Relaxed surfaces of ZnPd5CoS2 (I-4m2)

Miller indices refer to the conventional cell with roughly a = 3.9 Å, c = 17.9 Å. A slab's termination, or an adsorbate's site, needn't be the most stable one. Unless it was free, the lattice is the bulk crystal's, which may come from another functional.

A (001) slab (4 Co, 20 Pd, 8 S and 4 Zn atoms), relaxed in r2SCAN with the first 18 atoms held:
36
Lattice="5.5168 0 0 0 5.5263 0 0 0 32.3265" pbc="T T F"
Zn 0 0 12.755
Pd 2.758 0 12.755
Pd 0 2.763 12.755
Zn 2.758 2.763 12.755
Pd 1.379 1.382 14.631
Pd 4.138 4.145 14.631
Pd 4.138 1.382 14.762
Pd 1.379 4.145 14.762
S 2.758 0 16.163
S 0 2.763 16.163
Co 1.379 1.382 17.266
Co 4.138 4.145 17.266
S 0 0 18.369
S 2.758 2.763 18.369
Pd 4.138 1.382 19.77
Pd 1.379 4.145 19.77
Pd 1.379 1.382 19.902
Pd 4.138 4.145 19.902
S 2.759 2.764 6.792
Co 3.684 1.837 8.457
Co 1.832 3.69 8.457
S 2.758 0 9.262
S 0 2.763 9.265
Pd 1.628 1.63 10.631
Pd 3.888 3.896 10.63
Pd 4.373 1.147 10.86
Pd 1.143 4.38 10.86
Pd 0 0 21.771
Zn 2.758 0 21.84
Zn 0 2.763 21.839
Pd 2.758 2.763 21.774
Pd 1.409 1.411 23.722
Pd 4.106 1.415 23.719
Pd 1.411 4.112 23.719
Pd 4.108 4.116 23.722
S 0 0 24.894

A (001) slab (4 Co, 20 Pd, 8 S and 4 Zn atoms, net moment 0.4 μB), relaxed in r2SCAN with the first 14 atoms held:
36
Lattice="5.5168 0 0 0 5.5263 0 0 0 30.9257" pbc="T T F"
Zn 0 0 12.755
Pd 2.758 0 12.755
Pd 0 2.763 12.755
Zn 2.758 2.763 12.755
Pd 1.379 1.382 14.631
Pd 4.138 4.145 14.631
Pd 4.138 1.382 14.762
Pd 1.379 4.145 14.762
S 2.758 0 16.163
S 0 2.763 16.163
Co 1.379 1.382 17.266
Co 4.138 4.145 17.266
S 0 0 18.369
S 2.758 2.763 18.369
S 0.007 0.008 7.216
S 2.752 2.755 7.216
Co 1.379 4.145 8.081
Co 4.138 1.382 8.205
S 0.001 2.766 9.334
S 2.758 5.523 9.334
Pd 1.379 1.382 10.748
Pd 4.138 4.145 10.748
Pd 4.138 1.382 10.89
Pd 1.379 4.145 10.879
Pd 4.138 1.382 19.765
Pd 1.379 4.145 19.765
Pd 1.379 1.382 19.883
Pd 4.138 4.145 19.883
Pd 0 0 21.745
Pd 2.758 2.763 21.745
Zn 2.758 0 21.807
Zn 0 2.763 21.807
Pd 1.379 1.382 23.638
Pd 4.138 1.382 23.633
Pd 1.379 4.145 23.633
Pd 4.138 4.145 23.638

A (116) slab (6 Co, 30 Pd, 12 S and 6 Zn atoms), relaxed in r2SCAN with the first 18 atoms held:
54
Lattice="5.5263 0 0 0 12.2433 0 0 0 25.1259" pbc="T T F"
Pd 4.145 5.084 11.206
Pd 1.382 4.987 11.295
S 0 7.048 11.276
Zn 0 2.672 11.547
Pd 2.763 2.672 11.547
Co 4.145 8.794 11.547
Pd 1.382 0.357 11.798
S 0 10.539 11.817
Pd 4.145 0.26 11.887
Pd 1.382 6.948 13.239
Pd 4.145 6.851 13.328
S 2.763 8.913 13.308
Pd 0 4.536 13.579
Zn 2.763 4.536 13.579
Co 1.382 10.658 13.579
Pd 4.145 2.221 13.831
S 2.763 0.16 13.85
Pd 1.382 2.124 13.92
S 5.453 3.147 7.147
Pd 1.387 1.243 7.278
Pd 4.145 1.169 7.255
S 0.014 7.005 7.573
Zn 0.008 11.189 7.583
Pd 2.723 11.194 7.568
Pd 1.389 8.883 7.671
Pd 4.204 8.844 7.973
Co 5.026 5.073 8.266
Pd 1.319 3.317 9.156
S 2.851 5.16 9.174
Pd 4.072 3.001 9.278
Co 1.334 6.837 9.396
Zn 2.7 0.787 9.529
Pd 0.026 0.806 9.576
S 2.715 8.595 9.763
Pd 4.091 10.777 9.826
Pd 1.34 10.58 9.874
Pd 1.328 8.675 15.3
Pd 4.103 8.872 15.252
S 5.478 10.856 15.363
Pd 2.79 6.403 15.549
Zn 5.463 6.421 15.597
Co 4.097 0.371 15.73
Pd 1.309 4.207 15.848
S 0.087 2.048 15.952
Pd 4.082 3.891 15.97
Co 2.262 2.136 16.86
Pd 1.441 10.608 17.153
Zn 2.772 8.263 17.543
Pd 4.152 10.569 17.455
S 2.777 0.203 17.553
Pd 5.486 8.258 17.558
Pd 4.15 5.965 17.848
Pd 1.382 6.04 17.87
S 2.689 4.061 17.979

A (114) slab (6 Co, 30 Pd, 12 S and 6 Zn atoms, net moment 0.6 μB), relaxed in r2SCAN with the first 18 atoms held:
54
Lattice="5.5168 0 0 -2.7584 10.581 0 0 0 27.8159" pbc="T T F"
Co 4.138 0.24 11.853
S 2.758 9.158 12.455
Pd -1.379 7.13 12.833
Pd 1.379 7.242 12.901
Pd 0 4.809 13.031
Zn 2.758 4.809 13.031
Pd 1.379 2.375 13.16
Pd 4.138 2.487 13.229
S 2.758 0.459 13.607
Co -1.379 9.377 14.209
S 0 7.715 14.811
Pd 1.379 5.687 15.189
Pd -1.379 5.799 15.258
Zn 0 3.365 15.387
Pd 2.758 3.365 15.387
Pd 4.138 0.932 15.517
Pd 1.379 1.044 15.585
S 2.758 9.596 15.963
S 0.114 1.276 7.6
Pd -1.302 9.961 8.059
Co -0.446 3.198 8.42
Pd 0.072 7.683 8.405
Zn 2.744 7.774 8.424
Pd 1.497 10.125 8.356
Pd 1.304 5.232 8.508
Pd -1.43 5.547 8.497
S 2.864 3.426 8.661
Co 1.457 1.744 9.339
S 2.752 0.071 10.071
Pd -1.408 8.73 10.545
Pd 1.334 8.551 10.56
Zn -0.037 6.215 10.678
Pd 2.728 6.235 10.718
Pd 4.105 3.809 10.786
Pd 1.358 3.882 10.865
S 0.004 1.91 11.247
Co 1.379 7.911 16.589
S 2.771 6.251 17.204
Pd 4.126 4.268 17.566
Pd 1.366 4.387 17.625
Pd 0.013 1.932 17.676
Zn 2.726 1.96 17.721
Pd -1.424 10.008 17.864
Pd 1.314 10.215 17.864
S -0.04 8.074 18.352
Co -1.417 6.416 19.118
S -0.063 4.659 19.565
Pd 4.127 2.742 19.876
Pd 1.38 2.751 19.877
Zn -0.007 0.458 19.989
Pd 2.743 0.477 20
Pd 1.446 8.629 20.042
Pd -1.358 8.804 20.368
S 2.838 6.961 20.788

A (118) slab (6 Co, 30 Pd, 12 S and 6 Zn atoms, net moment 0.9 μB), relaxed in r2SCAN with the first 22 atoms held:
54
Lattice="5.5168 0 0 -2.7584 14.2681 0 0 0 24.6625" pbc="T T F"
Pd -1.379 12.244 10.533
Pd 1.379 12.327 10.635
S 0 0.015 10.846
Co 4.138 1.783 10.827
S 0 3.551 10.808
Pd 4.138 5.507 11.019
Pd 1.379 5.59 11.121
Zn 0 7.847 11.701
Pd 2.758 7.847 11.701
Pd 1.379 10.103 12.28
Pd -1.379 10.187 12.382
S 2.758 1.41 12.555
S 0 12.143 12.594
Co -1.379 13.911 12.574
Pd 1.379 3.366 12.766
Pd 4.138 3.45 12.868
Pd 0 5.706 13.448
Zn 2.758 5.706 13.448
Pd -1.379 7.963 14.028
Pd 1.379 8.046 14.13
Co 1.379 11.77 14.322
S 2.758 13.538 14.302
S 0.459 4.149 7.106
S -0.062 8.013 7.276
Pd -1.395 9.929 7.664
Pd 1.387 9.872 7.666
Co -0.493 5.878 7.959
Zn -0.047 12.064 8.263
Pd 2.701 12.113 8.264
Pd 4.844 2.604 8.382
Pd 3.906 0.014 8.739
Pd 1.164 0.296 8.893
Co 1.492 3.958 9.039
S 2.925 5.695 8.977
S 2.707 2.068 9.117
Pd 1.345 7.498 9.194
Pd -1.415 7.799 9.395
Pd 0.033 9.956 10.01
Zn 2.726 9.988 9.962
S 2.828 10.008 14.376
Pd 4.111 1.243 14.483
Pd 1.321 1.375 14.516
Pd 2.648 3.618 15.173
Zn -0.037 3.67 15.228
Co -0.38 9.857 15.252
Pd 1.344 5.867 15.838
Pd 4.069 5.86 15.805
S -0.071 7.768 16.102
S 0.096 11.685 16.209
Pd -1.28 13.53 16.157
Pd 1.465 13.547 16.409
Zn 2.789 1.487 16.771
Pd 0.084 1.599 16.833
Pd 4.031 3.622 17.394
